Relaxed structures: bilayer ThNBr

The layers stand free in vacuum.

One layer alone (2 Br, 2 N and 2 Th atoms), relaxed in r2SCAN+rVV10:
6
Lattice="4.0511 0 0 0 4.0511 0 0 0 29.16" pbc="T T F"
Br 2.026 0 15.59
Th 0 2.026 17.326
N 0 0 18.488
N 2.026 2.026 18.488
Th 2.026 0 19.651
Br 0 2.026 21.387
